Relaxed structures: CaMnAsH

Hydrostatic pressure was applied to CaMnAsH. The atoms and the lattice relaxed at each pressure.

CaMnAsH (P4/nmm), at 5 GPa, spin-polarized, relaxed in PBEsol (VASP):
{"group": "P4/nmm", "origin": 2, "cell": {"a": 3.745, "c": 7.816}, "sites": [["As", "2c", 0.25, 0.25, 0.1848], ["Ca", "2c", 0.25, 0.25, 0.6454], ["H", "2b", 0.25, 0.75, 0.5], ["Mn", "2a", 0.25, 0.75, 0]]}

CaMnAsH (P4/nmm), at 10 GPa, spin-polarized, relaxed in PBEsol (VASP):
{"group": "P4/nmm", "origin": 2, "cell": {"a": 3.711, "c": 7.559}, "sites": [["As", "2c", 0.25, 0.25, 0.191], ["Ca", "2c", 0.25, 0.25, 0.6437], ["H", "2b", 0.25, 0.75, 0.5], ["Mn", "2a", 0.25, 0.75, 0]]}

CaMnAsH (P4/nmm), at 15 GPa, spin-polarized, relaxed in PBEsol (VASP):
{"group": "P4/nmm", "origin": 2, "cell": {"a": 3.681, "c": 7.362}, "sites": [["As", "2c", 0.25, 0.25, 0.1959], ["Ca", "2c", 0.25, 0.25, 0.6425], ["H", "2b", 0.25, 0.75, 0.5], ["Mn", "2a", 0.25, 0.75, 0]]}
